Relaxed surfaces of RaAu (Pnma)

Miller indices refer to the conventional cell with roughly a = 8.7 Å, b = 5.0 Å, c = 6.6 Å. A slab's termination, or an adsorbate's site, needn't be the most stable one. Unless it was free, the lattice is the bulk crystal's, which may come from another functional.

A (001) slab (8 Au and 8 Ra atoms), relaxed in r2SCAN:
16
Lattice="5.0284 0 0 0 8.6612 0 0 0 27.4144" pbc="T T F"
Ra 1.257 7.183 7.98
Au 3.771 4.889 8.292
Ra 1.257 2.712 9.318
Au 3.771 0.251 9.669
Au 1.257 8.31 11.257
Ra 3.771 5.893 11.389
Au 1.257 3.932 12.689
Ra 3.771 1.604 12.782
Ra 1.257 7.057 14.633
Au 3.771 4.729 14.725
Ra 1.257 2.768 16.026
Au 3.771 0.351 16.157
Au 1.257 8.41 17.745
Ra 3.771 5.949 18.097
Au 1.257 3.772 19.123
Ra 3.771 1.478 19.434

A (001) slab (8 Au and 8 Ra atoms), relaxed in r2SCAN:
16
Lattice="5.0284 0 0 0 8.6612 0 0 0 27.7311" pbc="T T F"
Ra 1.257 2.382 7.801
Au 3.771 0.371 8.404
Ra 3.771 5.936 9.688
Au 1.257 8.363 9.933
Au 1.257 4.051 11.174
Ra 3.771 1.7 11.335
Au 3.771 4.784 13.007
Ra 1.257 7.144 13.127
Ra 1.257 2.814 14.604
Au 3.771 0.454 14.724
Ra 3.771 6.031 16.396
Au 1.257 8.382 16.557
Au 1.257 4.032 17.799
Ra 3.771 1.605 18.043
Au 3.771 4.702 19.327
Ra 1.257 6.713 19.93

A (101) slab (12 Au and 12 Ra atoms), relaxed in r2SCAN with the first 8 atoms held:
24
Lattice="5.0284 0 0 0 10.9156 0 0 0 30.269" pbc="T T F"
Ra 1.257 3.345 13.231
Au 3.771 5.789 13.25
Au 1.257 10.707 13.664
Au 3.771 1.422 14.672
Au 1.257 6.34 15.086
Ra 3.771 8.785 15.104
Ra 3.771 4.451 16.569
Ra 1.257 0.806 17.038
Ra 1.257 10.251 7.818
Au 3.771 1.533 8.291
Au 1.257 6.961 8.659
Ra 3.771 4.729 9.351
Au 3.771 8.369 9.413
Au 1.257 2.197 9.863
Ra 3.771 0.372 11.343
Ra 1.257 7.656 11.797
Au 3.771 9.811 18.53
Ra 1.257 7.339 18.56
Au 1.257 3.821 19.002
Au 3.771 5.549 20.183
Au 1.257 10.327 20.172
Ra 3.771 1.9 20.348
Ra 3.771 8.76 21.845
Ra 1.257 4.918 22.305

A (102) slab (16 Au and 16 Ra atoms), relaxed in r2SCAN with the first 16 atoms held:
32
Lattice="5.0284 0 0 0 18.5526 0 0 0 26.6541" pbc="T T F"
Au 1.257 16.25 11.061
Au 1.257 11.659 11.184
Ra 1.257 5.798 11.483
Ra 1.257 1.226 11.656
Ra 3.771 13.997 11.896
Ra 3.771 9.425 12.069
Au 3.771 3.565 12.369
Au 3.771 17.526 12.491
Au 1.257 8.163 14.163
Au 1.257 3.572 14.285
Ra 1.257 16.264 14.585
Ra 1.257 11.692 14.758
Ra 3.771 5.91 14.998
Ra 3.771 1.338 15.171
Au 3.771 14.031 15.47
Au 3.771 9.439 15.593
Au 1.257 5.933 8.284
Au 1.257 1.244 8.411
Ra 1.257 9.29 8.435
Ra 1.257 13.673 8.401
Ra 3.771 3.674 8.493
Ra 3.771 17.519 8.978
Au 3.771 11.617 9.421
Au 3.771 7.114 9.451
Au 1.257 0.022 17.203
Au 1.257 14.072 17.233
Ra 1.257 8.17 17.676
Ra 1.257 3.463 18.161
Au 3.771 5.893 18.243
Ra 3.771 16.399 18.219
Ra 3.771 12.016 18.253
Au 3.771 1.204 18.37

A (210) slab (16 Au and 16 Ra atoms), relaxed in r2SCAN:
32
Lattice="6.6433 0 0 0 13.2723 0 0 0 26.8896" pbc="T T F"
Ra 4.43 2.789 8.112
Ra 5.535 9.425 8.112
Au 5.64 5.973 8.228
Au 4.325 12.609 8.228
Ra 2.341 6.634 8.897
Ra 0.981 13.271 8.897
Au 1.005 3.459 9.18
Au 2.317 10.095 9.18
Au 5.801 2.073 11.173
Au 4.164 8.709 11.173
Ra 5.736 5.56 11.482
Ra 4.229 12.196 11.482
Ra 2.462 2.906 12.174
Ra 0.859 9.542 12.174
Au 2.427 6.39 12.299
Au 0.895 13.026 12.299
Au 4.217 4.914 14.591
Au 5.748 11.55 14.591
Ra 5.784 1.762 14.716
Ra 4.181 8.399 14.716
Ra 0.908 5.745 15.408
Ra 2.414 12.381 15.408
Au 2.479 2.595 15.717
Au 0.842 9.231 15.717
Au 4.327 1.209 17.709
Au 5.638 7.845 17.709
Ra 4.302 4.67 17.993
Ra 5.663 11.306 17.993
Au 1.004 5.331 18.661
Au 2.318 11.967 18.661
Ra 1.108 1.879 18.778
Ra 2.213 8.516 18.778

A (211) slab (16 Au and 16 Ra atoms), relaxed in r2SCAN:
32
Lattice="8.3317 0 0 -2.2623 11.8032 0 0 0 26.1835" pbc="T T F"
Ra 8.235 0.05 7.922
Au 1.431 3.139 8.434
Ra 4.278 5.367 8.57
Au 0.194 9.758 8.804
Ra 4.046 1.011 8.94
Au 5.878 8.493 8.964
Au 6.855 3.055 9.32
Ra 0.014 6.203 9.263
Ra 3.003 9.186 10.742
Au 6.811 0.511 10.959
Au 5.688 6.85 11.429
Au 2.712 5.802 11.537
Ra 1.135 2.708 11.684
Ra -1.17 10.063 11.757
Au 3.794 0.378 12.256
Ra 5.278 3.539 12.409
Ra 0.019 6.448 13.774
Au 1.503 9.609 13.927
Ra 4.205 11.727 14.427
Ra 4.162 7.279 14.499
Au 2.585 4.185 14.646
Au -0.391 3.138 14.755
Au -1.514 9.476 15.225
Ra 2.294 0.801 15.442
Ra 5.283 3.784 16.921
Au 6.774 6.933 16.863
Au 7.751 1.495 17.219
Ra 1.251 8.977 17.244
Au 5.103 0.23 17.379
Ra 1.019 4.62 17.613
Au 3.866 6.849 17.75
Ra 5.394 9.937 18.261
